Relaxed surfaces of ZnTe5Cd2Mg2Li5Br5 (Pmm2)

Miller indices refer to the conventional cell with roughly a = 4.5 Å, b = 21.6 Å, c = 6.2 Å. A slab's termination, or an adsorbate's site, needn't be the most stable one. Unless it was free, the lattice is the bulk crystal's, which may come from another functional.

A (010) slab (5 Br, 2 Cd, 5 Li, 2 Mg, 5 Te and 1 Zn atoms), relaxed in r2SCAN with the first 10 atoms held:
20
Lattice="4.4402 0 0 0 6.1698 0 0 0 34.089" pbc="T T F"
Br 0 1.217 13.194
Li 2.22 2.663 13.161
Te 2.22 4.412 15.244
Mg 0 5.993 15.468
Cd 2.22 3.086 17.718
Te 0 1.359 17.784
Te 2.22 4.686 20.03
Zn 0 6.132 20.03
Te 0 1.359 22.276
Cd 2.22 3.086 22.341
Br 2.22 4.21 7.221
Li 0 5.285 7.612
Li 2.22 2.545 9.113
Br 0 1.093 9.205
Br 2.22 4.211 11.125
Li 0 5.638 11.246
Mg 0 5.979 24.588
Te 2.22 4.416 24.824
Li 2.22 2.305 26.47
Br 0 1.218 26.781

A (010) slab (10 Br, 4 Cd, 10 Li, 4 Mg, 10 Te and 2 Zn atoms), relaxed in r2SCAN:
40
Lattice="4.4402 0 0 0 12.3396 0 0 0 36.0419" pbc="T T F"
Br 0 7.4 7.236
Li 2.22 8.34 7.603
Li 0 5.59 9.007
Br 2.22 4.4 9.099
Br 2.22 10.333 9.198
Li 0 11.319 10.003
Li 2.22 2.81 10.985
Br 0 1.246 11.166
Br 0 7.438 11.238
Li 2.22 8.744 11.281
Te 2.22 4.416 13.221
Te 2.22 10.682 13.222
Mg 0 5.997 13.443
Mg 0 12.29 13.497
Cd 2.22 3.161 15.712
Te 0 7.578 15.743
Cd 2.22 9.31 15.695
Te 0 1.435 15.819
Zn 0 0.023 18.047
Te 2.22 4.745 18.032
Zn 0 6.193 17.995
Te 2.22 10.915 18.01
Te 0 7.604 20.223
Te 0 1.408 20.299
Cd 2.22 3.14 20.347
Cd 2.22 9.33 20.33
Mg 0 6.12 22.545
Mg 0 12.167 22.599
Te 2.22 4.512 22.819
Te 2.22 10.586 22.821
Br 0 1.268 24.804
Li 2.22 2.574 24.761
Br 0 7.416 24.876
Li 2.22 8.979 25.057
Li 0 5.149 26.039
Br 2.22 4.163 26.844
Br 2.22 10.57 26.943
Li 0 11.759 27.035
Li 2.22 2.17 28.439
Br 0 1.23 28.806

A (152) slab (25 Br, 10 Cd, 25 Li, 10 Mg, 25 Te and 5 Zn atoms), relaxed in r2SCAN with the first 20 atoms held:
100
Lattice="10.8134 0 0 -3.3941 25.0938 0 0 0 23.6896" pbc="T T F"
Li 3.477 16.414 11.603
Li -0.051 18.699 11.564
Br 8.114 18.688 11.649
Li 7.064 14.038 11.687
Br 0.847 16.307 11.663
Te 4.593 21.052 11.668
Li -0.17 11.667 11.761
Br 4.415 13.999 11.754
Mg 7.319 21.229 11.809
Li 3.469 9.302 11.938
Br 8.014 11.668 11.885
Te 1.028 23.871 11.88
Zn 3.625 1.294 12.023
Te 8.069 3.933 11.96
Mg 7.192 6.569 12.041
Br 0.821 9.233 11.989
Cd 3.837 23.737 11.977
Te 0.976 1.255 12.091
Cd 0.064 3.913 12.124
Te 4.467 6.778 12.126
Te 1.003 23.671 7.143
Te 0.835 1.45 7.229
Te 4.559 6.47 7.26
Te 0.885 9.186 7.429
Br 4.462 21.288 7.43
Te 8.143 3.739 7.481
Br 7.92 18.673 7.488
Br 0.701 16.419 7.624
Br 7.956 11.747 7.719
Br 4.298 13.927 7.659
Li 6.934 20.904 7.722
Li -0.463 18.568 7.844
Li 3.115 16.042 7.921
Cd 3.441 1.046 8.008
Li -0.406 11.443 8.008
Li 6.742 13.826 7.977
Mg 3.533 23.578 8.015
Mg 3.419 8.779 8.071
Zn -0.19 3.617 8.178
Cd 7.152 6.214 8.177
Li 3.513 19.917 9.422
Br 4.384 17.532 9.5
Li 6.995 17.588 9.537
Br 0.889 20.012 9.489
Te -2.586 22.431 9.498
Mg 0.136 22.576 9.543
Cd 0.162 0.09 9.613
Li -0.23 15.186 9.604
Te 8.134 0.16 9.744
Zn 7.275 2.694 9.731
Cd 3.777 5.364 9.736
Mg 0.057 7.957 9.695
Li 7.104 10.573 9.734
Li 3.356 12.803 9.681
Br 0.764 12.866 9.747
Br 7.967 15.249 9.654
Te 0.932 5.286 9.795
Br 4.441 10.426 9.795
Te 4.623 2.637 9.928
Te 8.135 8.072 9.946
Li -0.039 15.089 13.738
Br 8.184 15.149 13.69
Br 0.952 12.78 13.79
Br 4.567 17.502 13.753
Te 0.949 19.851 13.81
Li 3.576 12.807 13.9
Li 7.244 17.49 13.946
Br 4.522 10.449 13.959
Li 7.131 10.366 13.951
Mg 3.692 19.993 14.057
Te -2.603 22.544 14.099
Te 4.444 2.62 14.165
Mg 3.531 5.256 14.244
Br 8.058 7.891 14.164
Li -0.103 7.954 14.161
Zn 0.002 0.005 14.309
Cd 0.23 22.54 14.298
Te 4.753 25.066 14.278
Te 0.801 5.376 14.424
Cd 7.265 2.719 14.459
Li 3.349 8.823 15.512
Li -0.208 11.386 15.533
Li 7.047 13.765 15.472
Li 3.471 16.116 15.545
Mg -0.298 18.347 15.652
Br 4.61 14.003 15.843
Zn 3.559 23.388 15.838
Li 7.004 6.311 15.931
Br 8.175 11.618 15.866
Br 0.972 16.154 15.882
Cd 7.047 20.743 15.856
Cd 3.294 0.87 15.97
Br 0.972 9.299 15.978
Mg -0.373 3.514 16.058
Br 4.5 6.685 16.186
Te 7.999 18.261 16.487
Te 4.385 21.036 16.516
Te 0.638 1.02 16.637
Te 1.149 23.617 16.715
Te 7.91 3.957 16.832

A (100) slab (15 Br, 6 Cd, 15 Li, 6 Mg, 15 Te and 3 Zn atoms), relaxed in r2SCAN with the first 20 atoms held:
60
Lattice="6.1698 0 0 0 21.6619 0 0 0 25.4806" pbc="T T F"
Zn 6.132 0 11.63
Te 1.359 2.246 11.63
Mg 5.993 4.562 11.63
Br 1.217 6.836 11.63
Li 5.651 8.822 11.63
Br 1.125 10.831 11.63
Li 5.651 12.84 11.63
Br 1.217 14.826 11.63
Mg 5.993 17.1 11.63
Te 1.359 19.416 11.63
Te 4.686 0 13.85
Cd 3.086 2.312 13.85
Te 4.412 4.785 13.85
Li 2.663 6.869 13.85
Br 4.238 8.885 13.85
Li 2.573 10.831 13.85
Br 4.238 12.777 13.85
Li 2.663 14.793 13.85
Te 4.412 16.876 13.85
Cd 3.086 19.35 13.85
Te 1.589 2.142 6.77
Te 1.589 19.52 6.77
Br 1.301 6.676 7.378
Br 1.301 14.986 7.378
Br 1.136 10.831 7.542
Zn 0.398 0 7.612
Mg 0.331 4.329 7.716
Mg 0.331 17.333 7.716
Li 6.093 8.727 7.892
Li 6.093 12.935 7.892
Cd 2.95 2.233 9.286
Te 4.405 4.673 9.345
Te 4.405 16.988 9.345
Cd 2.95 19.429 9.286
Te 4.692 0 9.39
Li 2.736 6.81 9.53
Br 4.221 8.845 9.537
Br 4.221 12.817 9.537
Li 2.736 14.852 9.53
Li 2.618 10.831 9.576
Br 1.055 10.831 15.835
Br 1.196 6.771 15.936
Br 1.196 14.891 15.936
Li 5.7 8.774 15.991
Li 5.7 12.888 15.991
Te 1.35 2.247 16.076
Te 1.35 19.415 16.076
Zn 6.092 0 16.202
Mg 5.906 4.556 16.223
Mg 5.906 17.106 16.223
Li 2.89 10.831 17.557
Li 3.006 6.657 17.769
Li 3.006 15.005 17.769
Cd 3.493 2.324 17.901
Br 4.166 8.814 17.905
Br 4.166 12.848 17.905
Cd 3.493 19.338 17.901
Te 4.849 0 18.498
Te 4.612 4.703 18.591
Te 4.612 16.959 18.591
